Relaxed structures from a DFT study of Al on Zr's site in HfZrO4 (P21)

They can include metastable forms and reference structures, such as a clean host or a free molecule. Learned potentials proposed many of the starting structures, and made any amorphous part.

A periodic cell (AlHf16O64Zr15, charge +1), relaxed in r2SCAN:
96
Lattice="-0.0046 0 10.5321 10.0993 0 5.2652 -0.0023 10.1551 5.266" pbc="T T T"
O 2.177 0.68 1.901
Al 1.425 2.284 2.389
O 0.337 3.787 2.742
O 2.856 3.101 3.315
O 0.285 1.347 3.798
O 5.257 1.248 3.852
O 0.165 6.364 3.875
O 0.106 3.851 4.205
O 7.883 0.646 4.493
O 2.816 5.825 4.534
O 2.894 0.684 4.571
Hf 3.829 2.514 5.059
Hf 1.19 0.002 5.383
Hf 1.206 5.158 5.517
O 2.175 8.372 5.934
O 2.226 3.342 5.996
O 7.388 3.398 6.011
O 10.012 1.497 6.45
O 4.826 6.356 6.433
O 4.868 1.272 6.459
O 4.905 3.807 6.67
O 2.173 0.76 7.143
O 7.287 0.801 7.098
O 2.168 5.849 7.193
O 7.159 5.83 7.154
Zr 1.185 2.52 7.72
Zr 6.234 2.552 7.73
Zr 6.211 7.641 7.708
Zr 1.17 7.686 7.725
Zr 3.869 0.013 8.035
Zr 8.983 0.103 8.042
Zr 3.885 5.092 8.037
Zr 8.787 5.164 8.13
Zr 3.877 10.153 8.051
O 7.906 3.298 8.642
O 2.897 8.321 8.594
O 7.953 8.276 8.571
O 2.782 3.335 8.679
O 0.136 1.252 9.05
O 5.219 1.279 9.11
O 5.225 6.342 9.097
O 0.2 6.354 9.116
O 5.187 3.806 9.333
O 0.192 8.918 9.298
O 5.251 8.875 9.315
O 0.046 3.816 9.544
O 2.816 0.788 9.782
O 7.895 0.752 9.773
O 2.868 5.834 9.812
O 7.862 5.866 9.839
Hf 8.858 2.472 10.377
Hf 3.811 2.553 10.377
Hf 3.884 7.624 10.363
Hf 8.931 7.662 10.359
Hf 1.158 0.051 10.662
Hf 1.271 5.076 10.672
Hf 6.188 5.075 10.698
Hf 6.193 10.127 10.704
O 7.219 3.275 11.219
O 2.206 8.365 11.216
O 7.244 8.358 11.23
O 2.086 3.254 11.329
O 9.896 1.225 11.684
O 4.833 1.272 11.703
O 4.858 6.342 11.709
O 9.887 6.4 11.75
O 4.822 3.802 11.916
O 4.878 8.883 11.933
O 9.906 8.992 11.895
O 9.93 3.812 11.959
O 7.208 0.722 12.399
O 2.201 5.844 12.404
O 7.203 5.759 12.445
Zr 6.184 2.533 12.969
Zr 1.192 7.593 12.996
Zr 6.256 7.596 13.008
Zr 3.804 5.016 13.326
Zr 8.897 5.079 13.363
O 7.888 3.23 13.839
O 2.862 8.359 13.86
O 7.955 8.368 13.857
O 5.181 6.327 14.363
O 5.212 3.788 14.604
O 0.187 8.908 14.573
O 5.228 8.884 14.579
O 7.835 5.882 15.044
Hf 8.797 2.387 15.535
Hf 3.85 7.626 15.597
Hf 8.919 7.6 15.592
Hf 6.19 5.094 15.936
Hf 6.201 10.153 15.938
O 7.263 8.388 16.483
O 9.861 6.15 16.971
O 9.924 8.8 17.161
O 4.858 8.896 17.166
Zr 8.903 10.094 18.507

A periodic cell (AlHf16O64Zr15, charge +1), relaxed in HSE06:
96
Lattice="-0.0046 0 10.5321 10.0993 0 5.2652 -0.0023 10.1551 5.266" pbc="T T T"
O 2.127 0.73 1.905
Al 0.945 2.204 2.292
Zr 3.839 0.008 2.787
O 0.183 1.383 3.741
O 0.189 6.388 3.843
O 5.237 1.263 3.872
O 0.056 3.923 4.221
O 2.841 0.836 4.506
O 2.84 5.785 4.488
O 7.922 0.744 4.55
Hf 3.936 2.443 5.257
Hf 1.193 0.037 5.401
Hf 1.167 5.099 5.444
O 2.229 3.302 5.909
O 7.217 3.265 5.965
O 2.204 8.343 5.977
O 9.921 1.242 6.429
O 4.91 1.224 6.508
O 4.856 6.316 6.466
O 4.873 3.772 6.747
O 7.248 0.718 7.18
O 2.247 0.793 7.152
O 2.189 5.821 7.198
O 7.213 5.762 7.185
Zr 1.196 2.542 7.748
Zr 1.177 7.627 7.74
Zr 6.279 2.534 7.758
Zr 6.241 7.584 7.752
Zr 8.919 0.001 8.064
Zr 8.967 5.032 8.087
Zr 3.85 5.085 8.099
O 7.923 3.251 8.619
O 2.849 8.374 8.631
O 7.903 8.372 8.622
O 2.829 3.294 8.745
O 0.179 1.291 9.086
O 5.252 1.258 9.136
O 5.2 6.341 9.125
O 0.174 6.366 9.146
O 5.266 3.798 9.338
O 0.183 8.929 9.331
O 5.21 8.879 9.345
O 0.175 3.816 9.407
O 7.935 0.714 9.829
O 2.866 0.765 9.818
O 2.821 5.834 9.835
O 7.89 5.853 9.801
Hf 3.993 2.497 10.346
Hf 8.937 2.549 10.378
Hf 3.85 7.622 10.375
Hf 8.933 7.613 10.353
Hf 1.125 5.118 10.741
Hf 6.26 5.081 10.705
Hf 6.264 10.111 10.688
O 7.259 3.294 11.259
O 7.255 8.345 11.25
O 2.211 8.452 11.253
O 2.345 3.342 11.471
O 9.955 1.276 11.708
O 4.87 6.346 11.743
O 4.873 1.248 11.755
O 9.899 6.35 11.754
O 9.928 8.879 11.944
O 4.893 3.81 11.957
O 9.956 3.806 12.05
O 4.886 8.871 11.971
O 7.242 0.754 12.448
O 2.207 5.934 12.389
O 7.231 5.806 12.457
O 2.434 3.324 12.949
Zr 6.224 2.532 13.015
Zr 6.254 7.621 13.013
Zr 1.172 7.654 12.999
Zr 8.918 0.006 13.323
Zr 3.872 5.167 13.252
Zr 3.871 10.122 13.35
Zr 8.908 5.091 13.357
O 7.856 3.309 13.924
O 7.93 8.339 13.894
O 2.86 8.361 13.901
O 5.233 6.336 14.371
O 4.968 3.784 14.595
O 0.176 8.905 14.579
O 5.234 8.87 14.616
O 7.883 5.832 15.104
Hf 8.912 2.538 15.641
Hf 3.876 7.586 15.64
Hf 8.917 7.632 15.636
Hf 6.211 5.056 15.98
Hf 1.202 10.124 15.951
Hf 6.255 10.12 15.988
O 7.245 8.35 16.53
O 9.887 6.331 17.016
O 4.872 8.865 17.235
O 9.917 8.895 17.203
O 10.001 3.707 17.289

A periodic cell (AlHf16O64Zr15, net moment 1 μB), relaxed in HSE06:
96
Lattice="-0.0046 0 10.5321 10.0993 0 5.2652 -0.0023 10.1551 5.266" pbc="T T T"
O 2.177 0.723 1.916
Al 1.143 2.305 2.23
O 2.548 3.226 3.218
O 0.225 1.423 3.712
O 5.225 1.266 3.822
O 0.187 6.397 3.842
O 2.892 0.714 4.549
O 7.911 0.749 4.538
O 2.856 5.798 4.536
Hf 3.888 2.469 5.136
Hf 1.192 0.033 5.393
Hf 1.159 5.102 5.447
O 2.202 3.279 5.886
O 7.247 3.297 5.979
O 2.205 8.347 5.973
O 9.969 1.267 6.42
O 4.883 1.258 6.456
O 4.859 6.335 6.465
O 4.866 3.792 6.713
O 7.258 0.749 7.158
O 2.207 0.751 7.16
O 2.176 5.808 7.206
O 7.216 5.785 7.188
Zr 1.183 2.533 7.743
Zr 6.236 2.543 7.748
Zr 1.169 7.622 7.738
Zr 6.25 7.591 7.739
Zr 8.962 0.059 8.044
Zr 3.855 10.138 8.038
Zr 8.958 5.04 8.081
Zr 3.852 5.081 8.087
O 2.843 3.271 8.639
O 7.878 3.27 8.624
O 2.872 8.319 8.606
O 7.916 8.379 8.607
O 0.17 1.284 9.077
O 5.233 1.26 9.102
O 5.203 6.345 9.114
O 0.175 6.365 9.126
O 0.194 8.94 9.309
O 5.23 8.875 9.334
O 0.156 3.811 9.416
O 5.218 3.804 9.357
O 10.092 3.969 9.522
O 2.86 0.738 9.803
O 7.942 0.727 9.8
O 7.864 5.881 9.806
O 2.845 5.785 9.86
Hf 8.927 7.624 10.346
Hf 3.878 2.52 10.38
Hf 8.928 2.55 10.356
Hf 3.858 7.608 10.367
Hf 6.238 5.083 10.699
Hf 6.244 10.131 10.686
Hf 1.179 5.019 10.786
O 2.197 8.396 11.234
O 7.25 8.362 11.243
O 7.25 3.305 11.256
O 2.221 3.201 11.36
O 4.88 1.256 11.716
O 9.94 1.278 11.692
O 4.867 6.347 11.743
O 9.896 6.361 11.743
O 9.928 8.896 11.934
O 4.85 3.801 11.985
O 4.886 8.882 11.958
O 9.961 3.814 12.06
O 7.246 0.756 12.426
O 2.201 5.864 12.448
O 7.228 5.807 12.458
Zr 6.231 2.542 12.997
Zr 1.172 7.642 12.987
Zr 6.265 7.627 13.008
Zr 8.919 0.01 13.305
Zr 3.867 5.136 13.305
Zr 3.87 10.14 13.326
Zr 8.911 5.089 13.362
O 7.878 3.293 13.91
O 2.868 8.347 13.881
O 7.94 8.359 13.877
O 5.225 6.347 14.371
O 5.094 3.798 14.602
O 0.184 8.91 14.568
O 5.239 8.877 14.598
O 7.878 5.844 15.095
Hf 3.879 7.602 15.63
Hf 8.932 7.625 15.619
Hf 8.912 2.529 15.653
Hf 1.197 10.131 15.947
Hf 6.213 5.066 15.98
Hf 6.251 10.14 15.956
O 7.254 8.359 16.512
O 9.907 6.317 17.003
O 4.885 8.872 17.214
O 9.918 8.892 17.19
O 10.01 3.727 17.355

A periodic cell (AlHf16O64Zr15, charge -1), relaxed in HSE06:
96
Lattice="-0.0046 0 10.5321 10.0993 0 5.2652 -0.0023 10.1551 5.266" pbc="T T T"
O 2.201 0.754 1.908
Al 1.31 2.389 2.308
O 2.711 3.213 3.32
O 0.26 1.424 3.739
O 5.226 1.255 3.814
O 0.174 6.397 3.832
O 7.904 0.751 4.542
O 2.887 0.692 4.552
O 2.842 5.81 4.564
Hf 3.794 2.518 5.045
Hf 1.182 0.035 5.4
Hf 1.158 5.081 5.454
O 2.182 3.284 5.994
O 7.271 3.313 5.988
O 2.205 8.362 5.973
O 4.857 1.272 6.442
O 9.968 1.265 6.441
O 4.857 6.346 6.461
O 4.865 3.812 6.692
O 2.181 0.734 7.172
O 7.251 0.753 7.155
O 2.168 5.814 7.214
O 7.215 5.79 7.19
Zr 6.219 2.548 7.725
Zr 1.172 7.623 7.734
Zr 6.248 7.595 7.735
Zr 1.187 2.542 7.756
Zr 3.869 0.001 8.044
Zr 8.976 0.085 8.039
Zr 3.865 10.142 8.035
Zr 8.954 5.032 8.077
Zr 3.85 5.076 8.072
O 2.858 3.268 8.631
O 7.871 3.259 8.62
O 2.872 8.322 8.598
O 7.917 8.376 8.6
O 0.171 1.282 9.099
O 5.242 1.256 9.095
O 5.198 6.343 9.101
O 0.165 6.371 9.115
O 5.217 3.805 9.344
O 0.19 8.944 9.304
O 5.23 8.872 9.331
O 0.149 3.818 9.413
O 10.088 3.966 9.524
O 2.863 0.738 9.798
O 7.953 0.723 9.8
O 7.859 5.88 9.805
O 2.842 5.788 9.853
Hf 8.915 7.624 10.348
Hf 3.868 2.527 10.38
Hf 8.93 2.552 10.354
Hf 3.86 7.601 10.368
Hf 6.228 5.08 10.697
Hf 6.222 10.15 10.69
Hf 1.187 5.014 10.782
O 2.185 8.379 11.225
O 7.239 8.361 11.239
O 2.204 3.22 11.282
O 7.254 3.299 11.255
O 4.887 1.255 11.708
O 9.926 1.278 11.71
O 4.863 6.337 11.725
O 9.898 6.357 11.734
O 9.928 8.898 11.939
O 4.869 3.792 11.966
O 4.876 8.88 11.953
O 9.94 3.808 12.064
O 7.245 0.742 12.424
O 2.183 5.848 12.461
O 7.226 5.8 12.456
Zr 6.24 2.539 13
Zr 1.168 7.639 12.988
Zr 6.244 7.606 13.005
Zr 8.918 0.015 13.317
Zr 3.795 5.015 13.334
Zr 8.906 5.084 13.358
O 7.894 3.276 13.91
O 2.86 8.354 13.872
O 7.931 8.36 13.864
O 5.196 6.322 14.362
O 5.166 3.786 14.601
O 0.18 8.913 14.577
O 5.235 8.874 14.588
O 7.874 5.846 15.087
Hf 3.868 7.599 15.612
Hf 8.925 7.628 15.608
Hf 8.931 2.523 15.678
Hf 6.252 10.141 15.945
Hf 6.207 5.072 15.97
Hf 1.19 10.154 15.958
O 7.246 8.351 16.502
O 9.896 6.319 16.994
O 4.886 8.878 17.208
O 9.911 8.892 17.19
O 10.05 3.732 17.382

A periodic cell (AlHf16O64Zr15, charge +1), relaxed in DD-RSH-CAM:
96
Lattice="-0.0046 0 10.5321 10.0993 0 5.2652 -0.0023 10.1551 5.266" pbc="T T T"
O 2.145 0.748 1.887
Al 0.951 2.185 2.268
O 0.165 1.388 3.706
O 0.169 6.386 3.823
O 5.222 1.259 3.852
O 0.023 3.937 4.246
O 2.832 0.846 4.491
O 7.902 0.761 4.53
Hf 3.932 2.431 5.266
Hf 1.211 0.019 5.403
Hf 1.172 5.088 5.448
O 2.245 3.318 5.919
O 7.233 3.278 5.985
O 2.224 8.355 5.997
O 9.945 1.234 6.402
O 4.873 6.308 6.447
O 4.929 1.213 6.495
O 4.885 3.758 6.766
O 2.276 0.822 7.136
O 7.276 0.745 7.165
O 2.212 5.847 7.184
O 7.229 5.781 7.173
Zr 1.18 7.615 7.747
Zr 1.201 2.528 7.755
Zr 6.28 2.521 7.764
Zr 6.246 7.57 7.76
Zr 8.962 5.02 8.086
Zr 3.846 5.071 8.095
Zr 3.835 10.152 8.052
O 7.898 3.276 8.634
O 2.824 8.4 8.65
O 7.881 8.396 8.64
O 2.811 3.315 8.751
O 5.235 1.249 9.12
O 0.16 1.284 9.058
O 5.181 6.332 9.104
O 0.158 6.362 9.13
O 0.152 3.816 9.426
O 5.248 3.79 9.358
O 0.168 8.929 9.352
O 5.194 8.873 9.37
O 7.915 0.734 9.809
O 2.848 0.779 9.802
O 2.8 5.852 9.814
O 7.868 5.872 9.786
Hf 3.984 2.481 10.345
Hf 8.93 2.536 10.374
Hf 3.845 7.606 10.378
Hf 8.927 7.6 10.357
Hf 1.127 5.109 10.739
Hf 6.267 5.063 10.706
Hf 6.268 10.098 10.688
O 7.281 3.309 11.277
O 7.275 8.365 11.275
O 2.234 8.465 11.275
O 2.355 3.368 11.46
O 4.888 1.24 11.74
O 9.979 1.27 11.68
O 4.879 6.331 11.73
O 9.916 6.347 11.739
O 4.909 3.794 11.981
O 4.905 8.856 11.999
O 9.947 8.874 11.969
O 9.978 3.8 12.075
O 7.264 0.776 12.433
O 7.251 5.826 12.445
O 2.223 5.951 12.378
O 2.416 3.327 12.912
Zr 6.233 2.519 13.019
Zr 1.177 7.643 13.012
Zr 6.263 7.607 13.023
Zr 3.873 5.158 13.244
Zr 3.87 10.113 13.342
Zr 8.918 10.151 13.326
Zr 8.908 5.08 13.351
O 7.834 3.334 13.94
O 2.838 8.386 13.92
O 7.91 8.367 13.913
O 5.216 6.331 14.351
O 4.946 3.787 14.618
O 0.156 8.899 14.598
O 5.217 8.866 14.638
O 2.819 5.8 15.003
O 7.864 5.852 15.086
Hf 8.904 2.527 15.643
Hf 3.87 7.572 15.642
Hf 8.912 7.622 15.64
Hf 1.211 10.103 15.947
Hf 6.217 5.042 15.978
Hf 6.26 10.107 15.989
O 7.265 8.367 16.552
O 9.902 6.322 17.005
O 9.934 8.883 17.226
O 10.007 3.689 17.309
O 4.89 8.854 17.261
Zr 8.913 10.147 18.584

A periodic cell (AlHf16O64Zr15, net moment 1 μB), relaxed in DD-RSH-CAM:
96
Lattice="-0.0046 0 10.5321 10.0993 0 5.2652 -0.0023 10.1551 5.266" pbc="T T T"
O 2.196 0.75 1.898
Al 1.135 2.292 2.206
O 2.529 3.217 3.234
O 0.201 1.425 3.678
O 5.209 1.264 3.805
O 0.168 6.394 3.821
O 2.882 0.721 4.538
O 7.892 0.764 4.517
O 2.841 5.815 4.522
Hf 3.883 2.454 5.148
Hf 1.21 0.012 5.398
Hf 1.167 5.093 5.453
O 2.216 3.297 5.899
O 7.263 3.308 5.996
O 2.223 8.365 5.991
O 4.903 1.249 6.441
O 9.993 1.264 6.394
O 4.879 6.327 6.446
O 4.884 3.779 6.739
O 2.236 0.779 7.143
O 7.286 0.773 7.141
O 2.199 5.835 7.193
O 7.239 5.808 7.174
Zr 1.19 2.519 7.745
Zr 1.17 7.611 7.743
Zr 6.255 7.58 7.745
Zr 6.241 2.527 7.756
Zr 8.962 0.054 8.041
Zr 3.849 10.129 8.04
Zr 8.956 5.029 8.08
Zr 3.849 5.066 8.084
O 2.825 3.291 8.641
O 7.855 3.298 8.638
O 2.849 8.344 8.624
O 7.895 8.401 8.623
O 0.15 1.279 9.046
O 5.222 1.244 9.079
O 5.188 6.337 9.093
O 0.146 6.371 9.097
O 0.179 8.941 9.329
O 0.127 3.814 9.433
O 5.196 3.798 9.383
O 5.212 8.871 9.356
O 10.073 3.975 9.54
O 2.842 0.75 9.783
O 7.92 0.752 9.779
O 2.828 5.799 9.843
O 7.847 5.898 9.791
Hf 8.922 7.611 10.349
Hf 3.861 2.504 10.378
Hf 8.921 2.541 10.352
Hf 3.856 7.592 10.367
Hf 6.245 5.068 10.698
Hf 6.253 10.117 10.685
Hf 1.19 4.994 10.785
O 2.207 3.203 11.33
O 7.266 3.32 11.272
O 2.22 8.407 11.255
O 7.271 8.381 11.262
O 4.891 1.252 11.7
O 9.962 1.272 11.663
O 4.878 6.334 11.732
O 9.914 6.36 11.724
O 4.854 3.789 12.016
O 4.908 8.872 11.983
O 9.947 8.894 11.956
O 9.981 3.809 12.082
O 7.266 0.779 12.411
O 7.246 5.829 12.447
O 2.221 5.871 12.439
Zr 6.234 2.528 13.001
Zr 1.179 7.626 12.994
Zr 6.276 7.618 13.015
Zr 3.876 5.138 13.311
Zr 3.869 10.127 13.321
Zr 8.909 5.079 13.357
O 7.848 3.32 13.926
O 2.851 8.365 13.897
O 7.921 8.386 13.893
O 5.213 6.347 14.353
O 5.069 3.801 14.629
O 0.166 8.904 14.587
O 5.222 8.873 14.621
O 7.86 5.864 15.079
Hf 8.901 2.516 15.648
Hf 3.874 7.592 15.638
Hf 8.93 7.613 15.623
Hf 1.204 10.113 15.941
Hf 6.224 5.049 15.982
Hf 6.255 10.131 15.957
O 7.274 8.38 16.532
O 9.929 6.307 16.989
O 4.901 8.865 17.24
O 9.937 8.879 17.213
O 10.024 3.713 17.376
Zr 8.912 10.151 18.564

A periodic cell (AlHf16O64Zr15, charge -1), relaxed in DD-RSH-CAM:
96
Lattice="-0.0046 0 10.5321 10.0993 0 5.2652 -0.0023 10.1551 5.266" pbc="T T T"
O 2.221 0.786 1.896
Al 1.31 2.386 2.305
O 2.692 3.227 3.333
O 0.246 1.421 3.716
O 5.208 1.247 3.789
O 0.154 6.39 3.809
O 2.87 0.706 4.537
O 7.883 0.769 4.522
O 2.822 5.827 4.548
Hf 3.789 2.501 5.048
Hf 1.19 0.016 5.402
Hf 1.165 5.066 5.454
O 2.204 3.304 6.011
O 7.29 3.332 6.005
O 2.227 8.384 5.991
O 4.878 1.264 6.422
O 9.984 1.259 6.42
O 4.877 6.339 6.439
O 4.887 3.807 6.718
O 7.277 0.778 7.137
O 2.207 0.757 7.156
O 2.192 5.84 7.196
O 7.239 5.813 7.174
Zr 6.224 2.533 7.727
Zr 1.176 7.611 7.735
Zr 6.252 7.581 7.737
Zr 1.194 2.526 7.756
Zr 8.978 0.076 8.037
Zr 3.858 10.129 8.032
Zr 8.952 5.016 8.075
Zr 3.845 5.062 8.072
O 2.834 3.291 8.649
O 7.846 3.285 8.635
O 2.849 8.346 8.614
O 7.893 8.399 8.617
O 5.225 1.248 9.07
O 0.153 1.275 9.074
O 5.182 6.335 9.077
O 0.143 6.367 9.088
O 0.171 8.937 9.326
O 0.128 3.813 9.437
O 5.197 3.797 9.366
O 5.21 8.865 9.352
O 10.061 3.972 9.551
O 7.933 0.742 9.781
O 2.843 0.758 9.781
O 2.822 5.808 9.837
O 7.839 5.899 9.788
Hf 8.91 7.61 10.349
Hf 3.863 2.511 10.382
Hf 8.923 2.537 10.354
Hf 3.854 7.586 10.369
Hf 6.234 5.064 10.696
Hf 6.227 10.135 10.688
Hf 1.193 4.998 10.784
O 2.206 8.395 11.244
O 2.225 3.24 11.296
O 7.273 3.317 11.273
O 7.258 8.38 11.255
O 4.906 1.246 11.686
O 9.946 1.271 11.688
O 4.884 6.329 11.702
O 9.918 6.351 11.713
O 4.886 3.784 11.99
O 4.894 8.872 11.977
O 9.947 8.892 11.963
O 9.959 3.802 12.089
O 7.27 0.764 12.406
O 7.249 5.825 12.439
O 2.207 5.867 12.445
Zr 6.243 2.522 13.002
Zr 1.172 7.622 12.992
Zr 6.248 7.593 13.009
Zr 8.915 -0.001 13.315
Zr 3.787 4.994 13.335
Zr 3.864 10.141 13.308
Zr 8.901 5.069 13.356
O 7.868 3.301 13.924
O 2.837 8.376 13.889
O 7.908 8.386 13.879
O 5.177 6.313 14.337
O 5.147 3.779 14.624
O 0.161 8.906 14.599
O 5.215 8.865 14.609
O 7.854 5.868 15.069
Hf 3.863 7.584 15.613
Hf 8.92 7.615 15.609
Hf 8.923 2.505 15.677
Hf 6.257 10.126 15.943
Hf 6.214 5.058 15.968
Hf 1.195 10.142 15.959
O 7.266 8.371 16.519
O 9.914 6.311 16.973
O 4.904 8.871 17.233
O 9.928 8.881 17.214
O 10.063 3.73 17.402
